Relaxed surfaces of Ni8Sn10Zn3Ga3 (R3m)

Miller indices refer to the conventional cell with roughly a = 8.4 Å, c = 20.7 Å. A slab's termination, or an adsorbate's site, needn't be the most stable one. Unless it was free, the lattice is the bulk crystal's, which may come from another functional.

A (0001) slab (6 Ga, 16 Ni, 20 Sn and 6 Zn atoms), relaxed in r2SCAN with the first 24 atoms held:
48
Lattice="8.4503 0 0 -4.2251 7.3181 0 0 0 26.4014" pbc="T T F"
Sn 4.225 2.439 10.668
Sn 0 2.467 10.67
Sn -2.089 6.085 10.67
Sn 2.089 6.085 10.67
Ni 2.12 1.224 11.441
Ni 6.33 1.224 11.441
Ni 4.225 4.87 11.441
Ni 0 4.879 11.515
Sn 0 0 12.353
Zn 4.225 0.003 12.36
Zn 2.115 3.658 12.36
Zn 6.335 3.658 12.36
Sn 2.138 1.234 14.041
Sn 6.313 1.234 14.041
Sn 4.225 4.85 14.041
Sn 0 4.879 14.047
Ni 0 0 14.974
Ni -2.077 3.68 14.977
Ni 2.077 3.68 14.977
Ni 0 7.277 14.977
Ga 0 2.437 15.803
Sn 4.225 2.439 15.81
Ga -2.115 6.1 15.803
Ga 2.115 6.1 15.803
Sn 4.225 0.077 7.148
Sn 2.179 3.62 7.148
Sn 6.271 3.62 7.148
Sn 0 0 7.23
Ni 0 2.403 8.088
Ni 4.225 2.439 8.127
Ni -2.144 6.117 8.088
Ni 2.144 6.117 8.088
Sn 0 4.879 8.816
Ga 2.112 1.22 8.898
Ga 6.338 1.22 8.898
Ga 4.225 4.879 8.898
Sn 0 0 17.6
Sn -2.058 3.691 17.659
Sn 2.058 3.691 17.659
Sn 0 7.255 17.659
Ni 0 2.427 18.257
Ni 4.225 2.439 18.321
Ni -2.123 6.104 18.257
Ni 2.123 6.104 18.257
Zn 2.116 1.222 18.812
Zn 6.334 1.222 18.812
Zn 4.225 4.875 18.812
Sn 0 4.879 19.566

A (0001) slab (6 Ga, 16 Ni, 20 Sn and 6 Zn atoms), relaxed in r2SCAN with the first 24 atoms held:
48
Lattice="8.4503 0 0 -4.2251 7.3181 0 0 0 26.4014" pbc="T T F"
Sn 4.225 0.077 5.898
Sn 2.179 3.62 5.898
Sn 6.271 3.62 5.898
Sn 0 0 5.98
Ni 0 2.403 6.838
Ni -2.144 6.117 6.838
Ni 2.144 6.117 6.838
Ni 4.225 2.439 6.877
Ga 2.112 1.22 7.648
Ga 6.338 1.22 7.648
Sn 0 4.879 7.566
Ga 4.225 4.879 7.648
Sn 4.225 2.439 9.418
Sn 0 2.467 9.42
Sn -2.089 6.085 9.42
Sn 2.089 6.085 9.42
Ni 2.12 1.224 10.191
Ni 6.33 1.224 10.191
Ni 4.225 4.87 10.191
Ni 0 4.879 10.265
Sn 0 0 11.103
Zn 4.225 0.003 11.11
Zn 2.115 3.658 11.11
Zn 6.335 3.658 11.11
Sn 2.155 1.244 12.781
Sn 6.296 1.244 12.781
Sn 4.225 4.83 12.781
Sn 0 4.879 12.792
Ni 0 0 13.709
Ni -2.074 3.681 13.781
Ni 2.074 3.681 13.781
Ni 0 7.273 13.781
Ga 0 2.423 14.463
Ga -2.127 6.107 14.463
Ga 2.127 6.107 14.463
Sn 4.225 2.439 14.587
Sn 0 0 16.307
Sn -2.053 3.693 16.42
Sn 2.053 3.693 16.42
Sn 0 7.249 16.42
Ni 0 2.419 16.957
Ni -2.131 6.109 16.957
Ni 2.131 6.109 16.957
Ni 4.225 2.439 17.097
Zn 2.106 1.216 17.537
Zn 6.344 1.216 17.537
Zn 4.225 4.886 17.537
Sn 0 4.879 18.32

A (0001) slab (6 Ga, 16 Ni, 20 Sn and 6 Zn atoms), relaxed in r2SCAN with the first 24 atoms held:
48
Lattice="8.4503 0 0 -4.2251 7.3181 0 0 0 26.4014" pbc="T T F"
Sn 0 4.879 5.586
Zn 2.116 1.222 6.339
Zn 6.334 1.222 6.339
Zn 4.225 4.875 6.339
Ni 4.225 2.439 6.83
Ni 0 2.427 6.894
Ni -2.123 6.104 6.894
Ni 2.123 6.104 6.894
Sn -2.058 3.691 7.492
Sn 2.058 3.691 7.492
Sn 0 7.255 7.492
Sn 0 0 7.552
Ga 0 2.437 9.348
Sn 4.225 2.439 9.341
Ga -2.115 6.1 9.348
Ga 2.115 6.1 9.348
Ni 0 0 10.177
Ni -2.077 3.68 10.175
Ni 2.077 3.68 10.175
Ni 0 7.277 10.175
Sn 2.138 1.234 11.11
Sn 6.313 1.234 11.11
Sn 4.225 4.85 11.11
Sn 0 4.879 11.104
Sn 0 0 12.8
Zn -2.104 3.664 12.779
Zn 2.104 3.664 12.779
Zn 0 7.309 12.779
Ni 2.114 1.22 13.684
Ni 6.337 1.22 13.684
Ni 0 4.879 13.671
Ni 4.225 4.877 13.684
Sn 4.225 2.439 14.447
Sn 0 2.473 14.522
Sn -2.083 6.082 14.522
Sn 2.083 6.082 14.522
Ga 2.114 1.221 16.25
Ga 6.336 1.221 16.25
Ga 4.225 4.877 16.25
Sn 0 4.879 16.371
Ni 4.225 2.439 16.996
Ni 0 2.402 17.091
Ni -2.145 6.117 17.091
Ni 2.145 6.117 17.091
Sn 0 0 17.931
Sn 4.225 0.091 18.013
Sn 2.192 3.613 18.013
Sn 6.259 3.613 18.013

A (0001) slab with H added as an adsorbate (6 Ga, 1 H, 16 Ni, 20 Sn and 6 Zn atoms), relaxed in r2SCAN with the first 24 atoms held:
49
Lattice="8.4503 0 0 -4.2251 7.3181 0 0 0 26.4014" pbc="T T F"
Sn 4.225 0.077 5.898
Sn 2.179 3.62 5.898
Sn 6.271 3.62 5.898
Sn 0 0 5.98
Ni 0 2.403 6.838
Ni -2.144 6.117 6.838
Ni 2.144 6.117 6.838
Ni 4.225 2.439 6.877
Ga 2.112 1.22 7.648
Ga 6.338 1.22 7.648
Sn 0 4.879 7.566
Ga 4.225 4.879 7.648
Sn 4.225 2.439 9.418
Sn 0 2.467 9.42
Sn -2.089 6.085 9.42
Sn 2.089 6.085 9.42
Ni 2.12 1.224 10.191
Ni 6.33 1.224 10.191
Ni 4.225 4.87 10.191
Ni 0 4.879 10.265
Sn 0 0 11.103
Zn 4.225 0.003 11.11
Zn 2.115 3.658 11.11
Zn 6.335 3.658 11.11
Sn 2.145 1.239 12.791
Sn 6.301 1.241 12.792
Sn 4.224 4.84 12.791
Sn -0.008 4.884 12.788
Ni 0.001 -0.001 13.739
Ni -2.071 3.688 13.746
Ni 2.061 3.689 13.728
Ni -0.005 7.268 13.746
Ga -0.009 2.415 14.476
Ga -2.133 6.11 14.488
Ga 2.129 6.118 14.476
Sn 4.223 2.44 14.602
Sn 2.022 3.712 16.327
Sn -2.049 3.703 16.363
Sn -0.006 7.241 16.363
Sn -4.221 7.316 16.355
Ni -0.001 2.426 16.993
Ni -2.127 6.107 17.009
Ni 2.123 6.106 16.993
Ni 4.205 2.451 17.16
Zn 6.309 1.236 17.56
Zn 2.14 1.252 17.6
Zn 4.211 4.838 17.6
Sn 0.007 4.875 18.279
H 3.971 2.586 18.637

A (0001) slab with H added as an adsorbate (6 Ga, 1 H, 16 Ni, 20 Sn and 6 Zn atoms), relaxed in r2SCAN with the first 24 atoms held:
49
Lattice="8.4503 0 0 -4.2251 7.3181 0 0 0 26.4014" pbc="T T F"
Sn 0 4.879 5.586
Zn 2.116 1.222 6.339
Zn 6.334 1.222 6.339
Zn 4.225 4.875 6.339
Ni 4.225 2.439 6.83
Ni 0 2.427 6.894
Ni -2.123 6.104 6.894
Ni 2.123 6.104 6.894
Sn -2.058 3.691 7.492
Sn 2.058 3.691 7.492
Sn 0 7.255 7.492
Sn 0 0 7.552
Ga 0 2.437 9.348
Sn 4.225 2.439 9.341
Ga -2.115 6.1 9.348
Ga 2.115 6.1 9.348
Ni 0 0 10.177
Ni -2.077 3.68 10.175
Ni 2.077 3.68 10.175
Ni 0 7.277 10.175
Sn 2.138 1.234 11.11
Sn 6.313 1.234 11.11
Sn 4.225 4.85 11.11
Sn 0 4.879 11.104
Zn -2.104 3.664 12.781
Zn 2.104 3.67 12.784
Zn 0.005 7.305 12.784
Sn 4.22 7.315 12.799
Ni 2.112 1.22 13.668
Ni 6.336 1.219 13.688
Ni 0.007 4.883 13.673
Ni 4.224 4.878 13.688
Sn 4.227 2.441 14.429
Sn -0.006 2.477 14.51
Sn -2.083 6.075 14.51
Sn 2.088 6.084 14.533
Ga 2.133 1.232 16.157
Ga 6.32 1.209 16.234
Ga 4.207 4.869 16.234
Sn 0.01 4.885 16.37
Ni 4.215 2.434 16.998
Ni -0.028 2.396 17.091
Ni -2.164 6.096 17.091
Ni 2.147 6.118 17.186
Sn 0.058 0.034 17.936
Sn 4.158 0.098 18.003
Sn 2.164 3.552 18.003
Sn 6.25 3.608 17.986
H 2.566 6.36 18.633

A (0001) slab with CO added as an adsorbate (1 C, 6 Ga, 16 Ni, 1 O, 20 Sn and 6 Zn atoms), relaxed in r2SCAN with the first 24 atoms held:
50
Lattice="8.4503 0 0 -4.2251 7.3181 0 0 0 26.4014" pbc="T T F"
Sn 4.225 0.077 5.898
Sn 2.179 3.62 5.898
Sn 6.271 3.62 5.898
Sn 0 0 5.98
Ni 0 2.403 6.838
Ni -2.144 6.117 6.838
Ni 2.144 6.117 6.838
Ni 4.225 2.439 6.877
Ga 2.112 1.22 7.648
Ga 6.338 1.22 7.648
Sn 0 4.879 7.566
Ga 4.225 4.879 7.648
Sn 4.225 2.439 9.418
Sn 0 2.467 9.42
Sn -2.089 6.085 9.42
Sn 2.089 6.085 9.42
Ni 2.12 1.224 10.191
Ni 6.33 1.224 10.191
Ni 4.225 4.87 10.191
Ni 0 4.879 10.265
Sn 0 0 11.103
Zn 4.225 0.003 11.11
Zn 2.115 3.658 11.11
Zn 6.335 3.658 11.11
Sn 2.161 1.245 12.791
Sn 6.287 1.246 12.792
Sn 4.225 4.821 12.791
Sn -0.002 4.877 12.794
Ni 4.223 7.317 13.694
Ni -2.08 3.677 13.792
Ni 2.077 3.677 13.786
Ni -0.002 7.276 13.792
Ga -0.002 2.418 14.46
Ga -2.131 6.106 14.463
Ga 2.127 6.106 14.46
Sn 4.224 2.437 14.71
Sn 4.222 7.317 16.267
Sn -2.04 3.702 16.406
Sn 2.036 3.699 16.401
Sn -0.004 7.229 16.407
Ni -0.002 2.412 16.964
Ni -2.14 6.111 16.968
Ni 2.133 6.109 16.964
Ni 4.222 2.438 17.408
Zn 2.075 1.199 17.568
Zn 6.367 1.198 17.56
Zn 4.221 4.916 17.562
Sn 0.003 4.869 18.337
C 4.223 2.433 19.158
O 4.225 2.428 20.309

A (10-11) slab (6 Ga, 16 Ni, 20 Sn and 6 Zn atoms), relaxed in r2SCAN with the first 24 atoms held:
48
Lattice="8.4503 0 0 -4.2251 7.3199 0 0 0 26.397" pbc="T T F"
Sn -2.089 3.704 10.628
Sn 2.089 3.704 10.628
Sn 0 7.29 10.64
Sn 4.225 7.294 10.669
Ni 2.148 1.246 11.461
Ni 6.302 1.246 11.461
Ni 4.225 4.835 11.517
Ni 0 4.902 11.484
Sn 0 2.445 12.352
Ga 4.225 2.439 12.357
Zn -2.115 6.106 12.354
Zn 2.115 6.106 12.354
Sn 0 4.91 14.04
Sn 2.088 1.179 14.078
Sn 6.363 1.179 14.078
Sn 4.225 4.917 14.066
Ni 4.225 2.47 14.931
Ni 0 2.486 14.969
Ni -2.12 6.05 14.955
Ni 2.12 6.05 14.955
Zn 0 0.004 15.799
Ga 2.115 3.657 15.804
Ga 6.336 3.657 15.804
Sn 0 7.318 15.805
Sn 4.225 2.375 7.101
Sn -2.031 6.134 7.187
Sn 2.031 6.134 7.187
Sn 0 2.454 7.27
Ni 0 0.037 8.103
Ni 4.225 0.047 8.108
Ni 2.111 3.623 8.059
Ni 6.34 3.623 8.059
Sn 4.225 4.874 8.819
Ga 2.119 1.229 8.907
Ga 6.332 1.229 8.907
Zn 0 4.887 8.892
Sn 0 2.402 17.566
Sn -2.208 6.08 17.591
Sn 2.208 6.08 17.591
Sn 4.225 2.506 17.664
Ni 0 0.009 18.344
Ni -2.072 3.674 18.275
Ni 2.072 3.674 18.275
Ni 0 7.268 18.319
Zn 2.125 1.21 18.834
Zn 6.325 1.21 18.834
Ga 0 4.887 18.91
Sn 4.225 4.896 19.56

A (10-11) slab (6 Ga, 16 Ni, 20 Sn and 6 Zn atoms), relaxed in r2SCAN with the first 24 atoms held:
48
Lattice="8.4503 0 0 -4.2251 7.3199 0 0 0 26.397" pbc="T T F"
Sn 4.225 2.375 5.851
Sn -2.031 6.134 5.937
Sn 2.031 6.134 5.937
Sn 0 2.454 6.02
Ni 2.111 3.623 6.809
Ni 6.34 3.623 6.809
Ni 0 0.037 6.853
Ni 4.225 0.047 6.858
Zn 0 4.887 7.642
Sn 4.225 4.874 7.569
Ga 2.119 1.229 7.657
Ga 6.332 1.229 7.657
Sn -2.089 3.704 9.378
Sn 2.089 3.704 9.378
Sn 0 7.29 9.39
Sn 4.225 7.294 9.419
Ni 2.148 1.246 10.211
Ni 6.302 1.246 10.211
Ni 0 4.902 10.234
Ni 4.225 4.835 10.267
Sn 0 2.445 11.102
Ga 4.225 2.439 11.107
Zn -2.115 6.106 11.104
Zn 2.115 6.106 11.104
Sn 2.102 1.169 12.818
Sn 6.348 1.169 12.818
Sn 0 4.924 12.789
Sn 4.225 4.92 12.811
Ni 0 2.477 13.706
Ni 4.225 2.477 13.723
Ni -2.121 6.048 13.744
Ni 2.121 6.048 13.744
Zn 0 0.008 14.486
Ga 2.106 3.64 14.462
Ga 6.345 3.64 14.462
Sn 4.225 0.005 14.576
Sn 0 2.392 16.285
Sn -2.216 6.072 16.35
Sn 2.216 6.072 16.35
Sn 4.225 2.513 16.412
Ni -2.065 3.664 16.98
Ni 2.065 3.664 16.98
Ni 0 0.01 17.08
Ni 0 7.265 17.086
Zn 2.124 1.213 17.553
Zn 6.326 1.213 17.553
Ga 0 4.872 17.618
Sn 4.225 4.885 18.314

A (10-11) slab (6 Ga, 16 Ni, 20 Sn and 6 Zn atoms), relaxed in r2SCAN with the first 24 atoms held:
48
Lattice="8.4503 0 0 -4.2251 7.3199 0 0 0 26.397" pbc="T T F"
Sn 4.225 4.896 5.587
Ga 0 4.887 6.237
Zn 2.125 1.21 6.313
Zn 6.325 1.21 6.313
Ni 0 0.009 6.803
Ni 0 7.268 6.828
Ni -2.072 3.674 6.872
Ni 2.072 3.674 6.872
Sn 4.225 2.506 7.483
Sn 0 2.402 7.581
Sn -2.208 6.08 7.556
Sn 2.208 6.08 7.556
Zn 0 0.004 9.347
Ga 2.115 3.657 9.343
Ga 6.336 3.657 9.343
Sn 0 7.318 9.342
Ni 0 2.486 10.178
Ni 4.225 2.47 10.216
Ni -2.12 6.05 10.192
Ni 2.12 6.05 10.192
Sn 2.088 1.179 11.069
Sn 6.363 1.179 11.069
Sn 0 4.91 11.107
Sn 4.225 4.917 11.081
Sn 0 2.45 12.804
Ga 4.225 2.448 12.78
Zn -2.118 6.099 12.79
Zn 2.118 6.099 12.79
Ni 0 4.898 13.643
Ni 2.151 1.255 13.657
Ni 6.299 1.255 13.657
Ni 4.225 4.825 13.653
Sn 0 7.289 14.496
Sn 4.225 7.282 14.487
Sn -2.091 3.711 14.571
Sn 2.091 3.711 14.571
Ga 2.118 1.229 16.237
Ga 6.332 1.229 16.237
Zn 0 4.895 16.267
Sn 4.225 4.879 16.361
Ni 0 0.044 17.05
Ni 4.225 0.055 17.03
Ni 2.11 3.628 17.125
Ni 6.34 3.628 17.125
Sn 0 2.453 17.888
Sn -2.025 6.147 17.973
Sn 2.025 6.147 17.973
Sn 4.225 2.371 18.06

A (10-11) slab with H added as an adsorbate (6 Ga, 1 H, 16 Ni, 20 Sn and 6 Zn atoms), relaxed in r2SCAN with the first 24 atoms held:
49
Lattice="8.4503 0 0 -4.2251 7.3199 0 0 0 26.397" pbc="T T F"
Sn 4.225 2.375 5.851
Sn -2.031 6.134 5.937
Sn 2.031 6.134 5.937
Sn 0 2.454 6.02
Ni 2.111 3.623 6.809
Ni 6.34 3.623 6.809
Ni 0 0.037 6.853
Ni 4.225 0.047 6.858
Zn 0 4.887 7.642
Sn 4.225 4.874 7.569
Ga 2.119 1.229 7.657
Ga 6.332 1.229 7.657
Sn -2.089 3.704 9.378
Sn 2.089 3.704 9.378
Sn 0 7.29 9.39
Sn 4.225 7.294 9.419
Ni 2.148 1.246 10.211
Ni 6.302 1.246 10.211
Ni 0 4.902 10.234
Ni 4.225 4.835 10.267
Sn 0 2.445 11.102
Ga 4.225 2.439 11.107
Zn -2.115 6.106 11.104
Zn 2.115 6.106 11.104
Sn 2.108 1.178 12.827
Sn 6.351 1.178 12.823
Sn 0.002 4.922 12.798
Sn 4.245 4.932 12.809
Ni -0.003 2.47 13.718
Ni 4.235 2.495 13.689
Ni -2.107 6.063 13.743
Ni 2.137 6.054 13.704
Zn 0.019 0.014 14.497
Ga 2.097 3.644 14.469
Ga -2.09 3.659 14.478
Sn 4.236 0.011 14.626
Sn -0.029 2.374 16.299
Sn 4.216 2.554 16.335
Sn -2.197 6.086 16.347
Sn 2.244 6.058 16.277
Ni -2.078 3.667 17.001
Ni 2.047 3.668 16.999
Ni 8.443 0.002 17.103
Ni 0.029 7.282 17.2
Zn 2.139 1.226 17.578
Ga 0.009 4.876 17.63
Zn 6.294 1.206 17.684
Sn 4.208 4.879 18.292
H 4.909 0.396 18.546

A (10-11) slab with H added as an adsorbate (6 Ga, 1 H, 16 Ni, 20 Sn and 6 Zn atoms), relaxed in r2SCAN with the first 24 atoms held:
49
Lattice="8.4503 0 0 -4.2251 7.3199 0 0 0 26.397" pbc="T T F"
Sn 4.225 2.375 5.851
Sn -2.031 6.134 5.937
Sn 2.031 6.134 5.937
Sn 0 2.454 6.02
Ni 2.111 3.623 6.809
Ni 6.34 3.623 6.809
Ni 0 0.037 6.853
Ni 4.225 0.047 6.858
Zn 0 4.887 7.642
Sn 4.225 4.874 7.569
Ga 2.119 1.229 7.657
Ga 6.332 1.229 7.657
Sn -2.089 3.704 9.378
Sn 2.089 3.704 9.378
Sn 0 7.29 9.39
Sn 4.225 7.294 9.419
Ni 2.148 1.246 10.211
Ni 6.302 1.246 10.211
Ni 0 4.902 10.234
Ni 4.225 4.835 10.267
Sn 0 2.445 11.102
Ga 4.225 2.439 11.107
Zn -2.115 6.106 11.104
Zn 2.115 6.106 11.104
Sn 2.098 1.172 12.825
Sn 6.354 1.17 12.829
Sn 0.007 4.927 12.785
Sn 4.222 4.92 12.819
Ni -0.002 2.489 13.676
Ni 4.215 2.464 13.735
Ni -2.125 6.052 13.726
Ni 2.14 6.057 13.756
Ga 2.102 3.661 14.47
Ga 6.339 3.653 14.475
Zn 0.003 0.032 14.556
Sn 0.013 7.315 14.585
Sn -0.012 2.431 16.23
Sn -2.239 6.107 16.312
Sn 4.181 2.496 16.414
Sn 2.268 6.127 16.369
Ni -2.099 3.698 16.978
Ni 2.052 3.703 16.973
Ni -0.012 7.277 17.091
Ni 0.028 0.086 17.279
Zn 6.318 1.258 17.596
Ga -0.009 4.901 17.62
Zn 2.103 1.247 17.71
Sn 4.232 4.852 18.34
H 0.721 0.52 18.614

A (10-11) slab with CO added as an adsorbate (1 C, 6 Ga, 16 Ni, 1 O, 20 Sn and 6 Zn atoms), relaxed in r2SCAN with the first 24 atoms held:
50
Lattice="8.4503 0 0 -4.2251 7.3199 0 0 0 26.397" pbc="T T F"
Sn 4.225 2.375 5.851
Sn -2.031 6.134 5.937
Sn 2.031 6.134 5.937
Sn 0 2.454 6.02
Ni 2.111 3.623 6.809
Ni 6.34 3.623 6.809
Ni 0 0.037 6.853
Ni 4.225 0.047 6.858
Zn 0 4.887 7.642
Sn 4.225 4.874 7.569
Ga 2.119 1.229 7.657
Ga 6.332 1.229 7.657
Sn -2.089 3.704 9.378
Sn 2.089 3.704 9.378
Sn 0 7.29 9.39
Sn 4.225 7.294 9.419
Ni 2.148 1.246 10.211
Ni 6.302 1.246 10.211
Ni 0 4.902 10.234
Ni 4.225 4.835 10.267
Sn 0 2.445 11.102
Ga 4.225 2.439 11.107
Zn -2.115 6.106 11.104
Zn 2.115 6.106 11.104
Sn 2.117 1.171 12.825
Sn 6.334 1.171 12.825
Sn 0 4.938 12.795
Sn 4.225 4.927 12.812
Ni 0 2.474 13.671
Ni 4.225 2.484 13.74
Ni -2.112 6.059 13.761
Ni 2.112 6.059 13.761
Zn 0 0.006 14.481
Ga -2.094 3.648 14.462
Ga 2.095 3.648 14.462
Sn 4.225 0.011 14.711
Sn 0.001 2.371 16.212
Sn -2.221 6.062 16.349
Sn 2.223 6.062 16.349
Sn 4.226 2.561 16.391
Ni -2.048 3.66 16.995
Ni 2.049 3.66 16.995
Ni 0.001 0.008 17.081
Ni 0.001 7.285 17.394
Zn 2.093 1.24 17.571
Zn 6.359 1.241 17.571
Ga 0.001 4.798 17.631
Sn 4.226 4.895 18.352
C 4.228 0.124 19.137
O 4.229 0.212 20.284

A (10-11) slab with CO added as an adsorbate (1 C, 6 Ga, 16 Ni, 1 O, 20 Sn and 6 Zn atoms), relaxed in r2SCAN with the first 24 atoms held:
50
Lattice="8.4503 0 0 -4.2251 7.3199 0 0 0 26.397" pbc="T T F"
Sn 4.225 4.896 5.587
Ga 0 4.887 6.237
Zn 2.125 1.21 6.313
Zn 6.325 1.21 6.313
Ni 0 0.009 6.803
Ni 0 7.268 6.828
Ni -2.072 3.674 6.872
Ni 2.072 3.674 6.872
Sn 4.225 2.506 7.483
Sn 0 2.402 7.581
Sn -2.208 6.08 7.556
Sn 2.208 6.08 7.556
Zn 0 0.004 9.347
Ga 2.115 3.657 9.343
Ga 6.336 3.657 9.343
Sn 0 7.318 9.342
Ni 0 2.486 10.178
Ni 4.225 2.47 10.216
Ni -2.12 6.05 10.192
Ni 2.12 6.05 10.192
Sn 2.088 1.179 11.069
Sn 6.363 1.179 11.069
Sn 0 4.91 11.107
Sn 4.225 4.917 11.081
Sn 0.013 2.456 12.799
Ga 4.214 2.452 12.769
Zn -2.114 6.094 12.787
Zn 2.118 6.085 12.786
Ni 6.294 1.257 13.607
Ni 2.153 1.271 13.674
Ni 4.185 4.803 13.668
Ni 0.025 4.884 13.656
Sn -0.006 7.282 14.439
Sn 4.232 7.268 14.444
Sn -2.098 3.731 14.53
Sn 2.073 3.691 14.674
Ga 6.323 1.236 16.059
Ga 2.136 1.23 16.244
Zn 0.019 4.918 16.279
Sn 4.206 4.875 16.377
Ni 0.027 0.041 17.009
Ni 4.215 0.063 16.976
Ni -2.104 3.675 17.085
Ni 2.118 3.65 17.424
Sn -0.115 2.392 17.813
Sn -2.013 6.156 17.974
Sn 2.059 6.358 17.963
Sn 4.433 2.299 18.062
C 2.128 3.667 19.177
O 2.099 3.68 20.332
